Relaxed surfaces of InGaAu2Te4 (I222)

Miller indices refer to the conventional cell with roughly a = 7.2 Å, b = 10.0 Å, c = 7.0 Å. A slab's termination, or an adsorbate's site, needn't be the most stable one. Unless it was free, the lattice is the bulk crystal's, which may come from another functional.

A (010) slab (6 Au, 3 Ga, 3 In and 12 Te atoms), relaxed in r2SCAN:
24
Lattice="7.015 0 0 0 7.1939 0 0 0 27.521" pbc="T T F"
Te 5.13 1.485 7.184
Te 1.885 5.709 7.184
In 0 0 8.688
Ga 3.508 0 8.684
Au 1.91 3.614 8.718
Au 5.105 3.58 8.718
Te 1.885 1.481 10.199
Te 5.13 5.713 10.199
Te 5.393 2.116 12.251
Te 1.622 5.078 12.251
Au 1.592 0 13.76
Au 5.423 0 13.76
Ga 0 3.597 13.76
In 3.508 3.597 13.76
Te 1.622 2.116 15.27
Te 5.393 5.078 15.27
Te 5.13 1.481 17.322
Te 1.885 5.713 17.322
In 0 0 18.833
Ga 3.508 0 18.837
Au 1.91 3.58 18.803
Au 5.105 3.614 18.803
Te 1.885 1.485 20.337
Te 5.13 5.709 20.337
